Relaxed structures: P63/mmc Nb2AlC(0001) on Fm-3m Cu(100)

12 cells of Nb2AlC(0001) on 15 of Cu(100), with [01-10] along [03-5]; the film is strained by −0.2% and −3.9% in the plane and +1.7% along its normal. The learned potential PET-MAD placed the film on the substrate, for up to three pairs of terminations. DFT then relaxed up to 6 Å on each side of the interface, with the rest of the substrate held and the rest of the film rigid, and the same atoms of each slab alone.

The interface (24 Al, 24 C, 105 Cu and 48 Nb atoms), relaxed in r2SCAN+rVV10:
201
Lattice="2.5239 10.0957 0 -10.0957 -2.5239 0 0 0 38.4" pbc="T T F"
Cu -7.572 -0.001 6.866
Cu -5.048 -0.001 6.866
Cu -2.524 -0.001 6.866
Cu -7.572 2.523 6.866
Cu -5.048 2.523 6.866
Cu -2.524 2.523 6.866
Cu 0 2.523 6.866
Cu -7.572 5.047 6.866
Cu -5.048 5.047 6.866
Cu -2.524 5.047 6.866
Cu 0 5.047 6.866
Cu -5.048 7.57 6.866
Cu -2.524 7.57 6.866
Cu 0 7.571 6.866
Cu 2.524 10.094 6.866
Cu -8.834 -1.263 8.584
Cu -6.311 -1.263 8.584
Cu -8.834 1.261 8.584
Cu -6.31 1.261 8.584
Cu -3.787 1.261 8.584
Cu -1.263 1.261 8.584
Cu -6.311 3.784 8.584
Cu -3.787 3.784 8.584
Cu -1.263 3.784 8.584
Cu -6.311 6.308 8.584
Cu -3.787 6.308 8.584
Cu -1.263 6.308 8.584
Cu 1.261 6.308 8.584
Cu -1.263 8.832 8.584
Cu 1.261 8.832 8.584
Cu -7.571 0.001 10.362
Cu -5.047 0.001 10.362
Cu -2.523 0.001 10.362
Cu 0.001 0.001 10.362
Cu -7.571 2.525 10.362
Cu -5.047 2.525 10.362
Cu -2.523 2.525 10.362
Cu 0.001 2.525 10.362
Cu -7.571 5.049 10.362
Cu -5.047 5.049 10.362
Cu -2.523 5.049 10.362
Cu 0.001 5.049 10.362
Cu -5.047 7.573 10.362
Cu -2.523 7.573 10.362
Cu 0.001 7.573 10.362
Cu -8.834 -1.262 12.116
Cu -6.31 -1.262 12.116
Cu -8.834 1.262 12.116
Cu -6.31 1.262 12.116
Cu -3.786 1.262 12.116
Cu -1.262 1.262 12.116
Cu -6.31 3.786 12.116
Cu -3.786 3.786 12.116
Cu -1.262 3.786 12.116
Cu -6.31 6.31 12.116
Cu -3.786 6.31 12.116
Cu -1.262 6.31 12.116
Cu 1.262 6.31 12.116
Cu -1.262 8.834 12.116
Cu 1.262 8.834 12.116
Cu -7.553 0.017 13.883
Cu -5.005 0.041 13.908
Cu -2.502 0 13.924
Cu -7.561 2.504 13.918
Cu -5.046 2.549 13.923
Cu -2.502 2.545 13.881
Cu 0.013 2.517 13.881
Cu -7.611 5.007 13.906
Cu -5.062 5.031 13.896
Cu -0.009 5.039 13.875
Cu -2.535 5.066 13.887
Cu -5.052 7.567 13.886
Cu -2.509 7.589 13.888
Cu -0.023 7.581 13.919
Cu 2.505 10.08 13.891
Cu -8.826 -1.261 15.63
Cu -6.269 -1.217 15.575
Cu -1.241 3.801 15.641
Cu -6.373 6.252 15.584
Cu -8.813 1.194 15.692
Cu -6.242 1.281 15.74
Cu -1.174 1.267 15.704
Cu -3.666 1.381 15.659
Cu -3.771 3.874 15.701
Cu 1.163 6.209 15.661
Cu -3.8 6.33 15.659
Cu -1.333 6.324 15.693
Cu 1.225 8.77 15.747
Cu -6.365 3.752 15.755
Cu -1.247 8.898 15.75
Cu -5.104 7.572 17.223
Cu -2.312 0.172 17.534
Cu -4.739 0.318 17.484
Cu -7.688 2.282 17.546
Cu -4.853 2.748 17.541
Cu -2.332 2.697 17.502
Cu -7.886 4.73 17.516
Cu -0.109 4.928 17.496
Cu -5.361 5.188 17.534
Cu -2.627 5.214 17.546
Cu -7.457 7.219 17.545
Cu -0.242 7.445 17.548
Cu -7.205 -0.174 17.556
Cu 0.189 2.406 17.551
Cu -2.717 7.905 17.551
Nb -3.337 1.673 19.739
Nb -6.257 2.556 19.735
Nb -1.196 3.81 19.73
Nb -4.112 4.611 19.741
Nb 0.939 5.946 19.739
Nb -1.99 6.724 19.746
Nb -4.99 7.621 19.736
Nb 0.076 8.866 19.735
Nb -5.459 -0.434 19.784
Nb -8.394 0.499 19.768
Nb -0.403 0.913 19.757
Nb -7.041 5.552 19.78
C -3.734 6.352 20.947
C -7.14 -0.785 21.018
C -2.065 0.466 21.014
C -5.025 1.29 20.992
C -7.944 2.161 21.022
C 0.037 2.58 21.033
C -2.892 3.382 20.99
C -5.833 4.251 20.985
C -0.765 5.504 20.996
C -6.688 7.237 21.009
C 1.334 7.639 20.991
C -1.628 8.451 20.978
Nb -8.801 -1.2 22.287
Nb -3.758 0.045 22.277
Nb -6.697 0.9 22.285
Nb -1.662 2.163 22.283
Nb -4.595 2.997 22.271
Nb -7.523 3.856 22.279
Nb 0.453 4.279 22.287
Nb -2.487 5.104 22.267
Nb -5.414 5.95 22.272
Nb -0.377 7.213 22.272
Nb -3.327 8.033 22.273
Nb 1.72 9.318 22.282
Al -5.453 -0.34 24.55
Al -8.398 0.501 24.55
Al -0.405 0.922 24.55
Al -3.35 1.763 24.55
Al -6.294 2.604 24.55
Al -1.246 3.866 24.55
Al -4.191 4.708 24.55
Al -7.136 5.549 24.55
Al 0.857 5.97 24.55
Al -2.088 6.811 24.55
Al -5.032 7.652 24.55
Al 0.016 8.914 24.55
Nb -8.813 -1.189 26.813
Nb -3.765 0.073 26.813
Nb -6.71 0.914 26.813
Nb -1.662 2.176 26.813
Nb -4.606 3.018 26.813
Nb -7.551 3.859 26.813
Nb 0.441 4.279 26.813
Nb -2.503 5.121 26.813
Nb -5.448 5.962 26.813
Nb -0.4 7.224 26.813
Nb -3.345 8.065 26.813
Nb 1.703 9.327 26.813
C -7.125 -0.777 28.092
C -2.077 0.485 28.092
C -5.022 1.327 28.092
C -7.967 2.168 28.092
C 0.026 2.589 28.092
C -2.919 3.43 28.092
C -5.863 4.271 28.092
C -0.815 5.533 28.092
C -3.76 6.375 28.092
C -6.705 7.216 28.092
C 1.288 7.636 28.092
C -1.657 8.478 28.092
Nb -5.434 -0.364 29.354
Nb -8.379 0.477 29.354
Nb -0.387 0.898 29.354
Nb -3.331 1.739 29.354
Nb -6.276 2.58 29.354
Nb -1.228 3.842 29.354
Nb -4.172 4.684 29.354
Nb -7.117 5.525 29.354
Nb 0.875 5.946 29.354
Nb -2.069 6.787 29.354
Nb -5.014 7.628 29.354
Nb 0.034 8.89 29.354
Al -8.787 -1.213 31.607
Al -3.74 0.049 31.607
Al -6.684 0.891 31.607
Al -1.636 2.153 31.607
Al -4.581 2.994 31.607
Al -7.526 3.835 31.607
Al 0.467 4.256 31.607
Al -2.478 5.097 31.607
Al -5.422 5.939 31.607
Al -0.374 7.2 31.607
Al -3.319 8.042 31.607
Al 1.729 9.304 31.607

The strained slab of P63/mmc Nb2AlC(0001) alone (24 Al, 24 C and 48 Nb atoms), relaxed in r2SCAN+rVV10:
96
Lattice="2.5239 10.0957 0 -10.0957 -2.5239 0 0 0 25.6" pbc="T T F"
Nb -5.383 -0.393 6.872
Nb -8.327 0.448 6.872
Nb -0.335 0.869 6.872
Nb -3.279 1.71 6.872
Nb -6.224 2.551 6.872
Nb -1.176 3.813 6.872
Nb -4.121 4.655 6.872
Nb -7.066 5.496 6.872
Nb 0.927 5.917 6.872
Nb -2.018 6.758 6.872
Nb -4.962 7.599 6.872
Nb 0.086 8.861 6.872
C -7.081 -0.798 8.093
C -2.033 0.464 8.093
C -4.977 1.305 8.093
C -7.922 2.146 8.093
C 0.07 2.567 8.093
C -2.874 3.408 8.093
C -5.819 4.249 8.093
C -0.771 5.511 8.093
C -3.716 6.353 8.093
C -6.66 7.194 8.093
C 1.332 7.615 8.093
C -1.612 8.456 8.093
Nb -8.777 -1.206 9.377
Nb -3.729 0.056 9.377
Nb -6.673 0.897 9.377
Nb -1.626 2.159 9.377
Nb -4.57 3.001 9.377
Nb -7.515 3.842 9.377
Nb 0.478 4.263 9.377
Nb -2.467 5.104 9.377
Nb -5.412 5.945 9.377
Nb -0.364 7.207 9.377
Nb -3.308 8.049 9.377
Nb 1.74 9.311 9.377
Al -5.429 -0.347 11.655
Al -8.373 0.495 11.655
Al -0.381 0.915 11.655
Al -3.325 1.757 11.655
Al -6.27 2.598 11.655
Al -1.222 3.86 11.655
Al -4.167 4.701 11.655
Al -7.111 5.542 11.655
Al 0.881 5.963 11.655
Al -2.063 6.804 11.655
Al -5.008 7.646 11.655
Al 0.04 8.908 11.655
Nb -8.789 -1.196 13.917
Nb -3.741 0.066 13.917
Nb -6.686 0.908 13.917
Nb -1.638 2.17 13.917
Nb -4.582 3.011 13.917
Nb -7.527 3.852 13.917
Nb 0.466 4.273 13.917
Nb -2.479 5.114 13.917
Nb -5.424 5.956 13.917
Nb -0.376 7.218 13.917
Nb -3.32 8.059 13.917
Nb 1.727 9.321 13.917
C -7.101 -0.783 15.197
C -2.053 0.479 15.197
C -4.998 1.32 15.197
C -7.942 2.161 15.197
C 0.05 2.582 15.197
C -2.894 3.423 15.197
C -5.839 4.265 15.197
C -0.791 5.527 15.197
C -3.736 6.368 15.197
C -6.68 7.209 15.197
C 1.312 7.63 15.197
C -1.633 8.471 15.197
Nb -5.41 -0.371 16.458
Nb -8.355 0.471 16.458
Nb -0.362 0.891 16.458
Nb -3.307 1.733 16.458
Nb -6.251 2.574 16.458
Nb -1.204 3.836 16.458
Nb -4.148 4.677 16.458
Nb -7.093 5.518 16.458
Nb 0.9 5.939 16.458
Nb -2.045 6.78 16.458
Nb -4.989 7.622 16.458
Nb 0.058 8.884 16.458
Al -8.763 -1.219 18.71
Al -3.715 0.043 18.71
Al -6.66 0.884 18.71
Al -1.612 2.146 18.71
Al -4.557 2.987 18.71
Al -7.501 3.829 18.71
Al 0.491 4.249 18.71
Al -2.453 5.091 18.71
Al -5.398 5.932 18.71
Al -0.35 7.194 18.71
Al -3.295 8.035 18.71
Al 1.753 9.297 18.71

The interface (24 Al, 24 C, 105 Cu and 48 Nb atoms), relaxed in r2SCAN+rVV10:
201
Lattice="2.5239 10.0957 0 -10.0957 -2.5239 0 0 0 38.4" pbc="T T F"
Cu -7.572 -0.001 6.996
Cu -5.048 -0.001 6.996
Cu -2.524 -0.001 6.996
Cu -7.572 2.523 6.996
Cu -5.048 2.523 6.996
Cu -2.524 2.523 6.996
Cu 0 2.523 6.996
Cu -7.572 5.047 6.996
Cu -5.048 5.047 6.996
Cu -2.524 5.047 6.996
Cu 0 5.047 6.996
Cu -5.048 7.57 6.996
Cu -2.524 7.57 6.996
Cu 0 7.571 6.996
Cu 2.524 10.094 6.996
Cu -8.834 -1.263 8.714
Cu -6.311 -1.263 8.714
Cu -8.834 1.261 8.714
Cu -6.31 1.261 8.714
Cu -3.787 1.261 8.714
Cu -1.263 1.261 8.714
Cu -6.311 3.784 8.714
Cu -3.787 3.784 8.714
Cu -1.263 3.784 8.714
Cu -6.311 6.308 8.714
Cu -3.787 6.308 8.714
Cu -1.263 6.308 8.714
Cu 1.261 6.308 8.714
Cu -1.263 8.832 8.714
Cu 1.261 8.832 8.714
Cu -7.571 0.001 10.492
Cu -5.047 0.001 10.492
Cu -2.523 0.001 10.492
Cu 0.001 0.001 10.492
Cu -7.571 2.525 10.492
Cu -5.047 2.525 10.492
Cu -2.523 2.525 10.492
Cu 0.001 2.525 10.492
Cu -7.571 5.049 10.492
Cu -5.047 5.049 10.492
Cu -2.523 5.049 10.492
Cu 0.001 5.049 10.492
Cu -5.047 7.573 10.492
Cu -2.523 7.573 10.492
Cu 0.001 7.573 10.492
Cu -8.834 -1.262 12.246
Cu -6.31 -1.262 12.246
Cu -8.834 1.262 12.246
Cu -6.31 1.262 12.246
Cu -3.786 1.262 12.246
Cu -1.262 1.262 12.246
Cu -6.31 3.786 12.246
Cu -3.786 3.786 12.246
Cu -1.262 3.786 12.246
Cu -6.31 6.31 12.246
Cu -3.786 6.31 12.246
Cu -1.262 6.31 12.246
Cu 1.262 6.31 12.246
Cu -1.262 8.834 12.246
Cu 1.262 8.834 12.246
Cu -7.568 -0.005 14.013
Cu -5.054 0.004 14.036
Cu -2.556 -0.034 14.033
Cu -7.543 2.539 14.006
Cu -5.012 2.548 14.035
Cu -2.526 2.521 14.04
Cu -0.015 2.495 14.007
Cu 0.001 5.047 14.013
Cu -7.567 5.05 14.04
Cu -5.013 5.081 14.033
Cu -2.498 5.067 14.043
Cu -0.017 7.548 14.043
Cu -5.051 7.578 14.037
Cu -2.53 7.579 14.035
Cu 2.5 10.06 14.035
Cu -8.83 1.257 15.713
Cu -8.89 -1.289 15.764
Cu -6.35 -1.22 15.848
Cu -3.794 1.242 15.845
Cu -1.33 1.186 15.796
Cu -6.284 1.317 15.762
Cu -1.197 3.74 15.819
Cu -6.233 3.853 15.794
Cu -3.698 3.867 15.819
Cu 1.31 6.245 15.818
Cu -6.287 6.317 15.846
Cu -1.234 6.286 15.847
Cu 1.186 8.746 15.819
Cu -3.752 6.399 15.865
Cu -1.347 8.805 15.865
Cu -7.722 0.144 17.491
Cu -0.013 2.293 17.587
Cu -7.344 2.529 17.583
Cu -2.464 2.526 17.615
Cu -4.894 2.69 17.568
Cu -7.566 4.983 17.616
Cu 2.364 9.938 17.572
Cu -2.679 -0.145 17.675
Cu -5.26 0.167 17.709
Cu 0.194 4.857 17.662
Cu -2.341 5.057 17.674
Cu -4.896 5.207 17.675
Cu -0.001 7.394 17.672
Cu -5.207 7.783 17.709
Cu -2.575 7.631 17.758
Al -4.196 -0.998 19.623
Al -6.929 -0.633 19.605
Al -8.466 3.123 19.626
Al -0.585 3.43 19.628
Al -3.51 3.936 19.594
Al -1.184 6.243 19.605
Al -4.034 6.729 19.623
Al 1.12 8.564 19.594
Al -9.463 -1.843 19.678
Al -2.409 1.219 19.7
Al -5.72 1.902 19.678
Al -6.258 4.956 19.702
Nb -8.711 1.152 21.841
Nb -7.857 -1.805 21.921
Nb -2.811 -0.499 21.929
Nb -5.754 0.298 21.921
Nb -0.722 1.62 21.92
Nb -3.699 2.417 21.911
Nb -6.655 3.259 21.919
Nb -1.614 4.554 21.903
Nb -4.537 5.348 21.93
Nb -7.454 6.236 21.912
Nb 0.507 6.674 21.902
Nb -2.424 7.484 21.881
C 0.118 4.942 23.116
C -6.188 -1.372 23.198
C -9.121 -0.518 23.161
C -1.132 -0.085 23.189
C -4.084 0.735 23.198
C -7.041 1.563 23.161
C -1.999 2.853 23.172
C -4.95 3.668 23.188
C -7.888 4.536 23.172
C -2.841 5.796 23.181
C -5.771 6.621 23.198
C -0.736 7.902 23.181
Nb -7.449 -0.11 24.446
Nb -8.301 2.829 24.43
Nb -0.292 3.266 24.43
Nb -1.137 6.198 24.443
Nb -9.547 -2.205 24.455
Nb -4.5 -0.954 24.462
Nb -2.397 1.161 24.459
Nb -5.354 1.988 24.454
Nb -3.247 4.096 24.455
Nb -6.196 4.934 24.459
Nb -4.081 7.036 24.462
Nb 0.964 8.307 24.455
Al -7.846 -1.816 26.718
Al -2.798 -0.554 26.718
Al -5.743 0.287 26.718
Al -8.687 1.128 26.718
Al -0.695 1.549 26.718
Al -3.639 2.39 26.718
Al -6.584 3.232 26.718
Al -1.536 4.494 26.718
Al -4.481 5.335 26.718
Al -7.425 6.176 26.718
Al 0.567 6.597 26.718
Al -2.377 7.438 26.718
Nb -9.537 -2.228 28.98
Nb -4.489 -0.966 28.98
Nb -7.434 -0.125 28.98
Nb -2.386 1.137 28.98
Nb -5.331 1.978 28.98
Nb -8.275 2.82 28.98
Nb -0.283 3.24 28.98
Nb -3.228 4.082 28.98
Nb -6.172 4.923 28.98
Nb -1.124 6.185 28.98
Nb -4.069 7.026 28.98
Nb 0.979 8.288 28.98
C -6.182 -1.381 30.294
C -9.126 -0.54 30.294
C -1.134 -0.119 30.294
C -4.078 0.722 30.294
C -7.023 1.564 30.294
C -1.975 2.826 30.294
C -4.92 3.667 30.294
C -7.864 4.508 30.294
C 0.128 4.929 30.294
C -2.816 5.77 30.294
C -5.761 6.612 30.294
C -0.713 7.874 30.294
Nb -7.873 -1.789 31.481
Nb -2.825 -0.527 31.481
Nb -5.77 0.315 31.481
Nb -8.714 1.156 31.481
Nb -0.722 1.576 31.481
Nb -3.667 2.418 31.481
Nb -6.611 3.259 31.481
Nb -1.563 4.521 31.481
Nb -4.508 5.362 31.481
Nb -7.452 6.204 31.481
Nb 0.54 6.624 31.481
Nb -2.405 7.466 31.481

The strained slab of P63/mmc Nb2AlC(0001) alone (24 Al, 24 C and 48 Nb atoms), relaxed in r2SCAN+rVV10:
96
Lattice="2.5239 10.0957 0 -10.0957 -2.5239 0 0 0 25.6" pbc="T T F"
Al -9.58 -2.182 6.895
Al -4.532 -0.92 6.895
Al -7.477 -0.079 6.895
Al -2.429 1.183 6.895
Al -5.374 2.024 6.895
Al -8.318 2.865 6.895
Al -0.326 3.286 6.895
Al -3.271 4.128 6.895
Al -6.215 4.969 6.895
Al -1.167 6.231 6.895
Al -4.112 7.072 6.895
Al 0.936 8.335 6.895
Nb -7.88 -1.782 9.133
Nb -2.832 -0.52 9.133
Nb -5.777 0.321 9.133
Nb -8.722 1.163 9.133
Nb -0.729 1.583 9.133
Nb -3.674 2.425 9.133
Nb -6.618 3.266 9.133
Nb -1.57 4.528 9.133
Nb -4.515 5.369 9.133
Nb -7.46 6.211 9.133
Nb 0.533 6.631 9.133
Nb -2.412 7.473 9.133
C -6.193 -1.366 10.415
C -9.138 -0.524 10.415
C -1.145 -0.104 10.415
C -4.09 0.737 10.415
C -7.034 1.579 10.415
C -1.987 2.841 10.415
C -4.931 3.682 10.415
C -7.876 4.523 10.415
C 0.117 4.944 10.415
C -2.828 5.785 10.415
C -5.772 6.627 10.415
C -0.725 7.888 10.415
Nb -9.556 -2.21 11.69
Nb -4.508 -0.948 11.69
Nb -7.453 -0.107 11.69
Nb -2.405 1.155 11.69
Nb -5.349 1.997 11.69
Nb -8.294 2.838 11.69
Nb -0.301 3.258 11.69
Nb -3.246 4.1 11.69
Nb -6.191 4.941 11.69
Nb -1.143 6.203 11.69
Nb -4.087 7.044 11.69
Nb 0.96 8.306 11.69
Al -7.853 -1.811 13.947
Al -2.805 -0.549 13.947
Al -5.75 0.292 13.947
Al -8.694 1.134 13.947
Al -0.702 1.554 13.947
Al -3.646 2.396 13.947
Al -6.591 3.237 13.947
Al -1.543 4.499 13.947
Al -4.488 5.34 13.947
Al -7.432 6.181 13.947
Al 0.56 6.602 13.947
Al -2.384 7.443 13.947
Nb -9.544 -2.223 16.209
Nb -4.496 -0.961 16.209
Nb -7.441 -0.12 16.209
Nb -2.393 1.142 16.209
Nb -5.337 1.984 16.209
Nb -8.282 2.825 16.209
Nb -0.29 3.246 16.209
Nb -3.234 4.087 16.209
Nb -6.179 4.928 16.209
Nb -1.131 6.19 16.209
Nb -4.076 7.032 16.209
Nb 0.972 8.294 16.209
C -6.188 -1.375 17.522
C -9.133 -0.534 17.522
C -1.141 -0.113 17.522
C -4.085 0.728 17.522
C -7.03 1.569 17.522
C -1.982 2.831 17.522
C -4.926 3.672 17.522
C -7.871 4.514 17.522
C 0.121 4.934 17.522
C -2.823 5.776 17.522
C -5.768 6.617 17.522
C -0.72 7.879 17.522
Nb -7.88 -1.783 18.71
Nb -2.832 -0.521 18.71
Nb -5.777 0.32 18.71
Nb -8.721 1.161 18.71
Nb -0.729 1.582 18.71
Nb -3.673 2.423 18.71
Nb -6.618 3.265 18.71
Nb -1.57 4.526 18.71
Nb -4.515 5.368 18.71
Nb -7.459 6.209 18.71
Nb 0.533 6.63 18.71
Nb -2.411 7.471 18.71
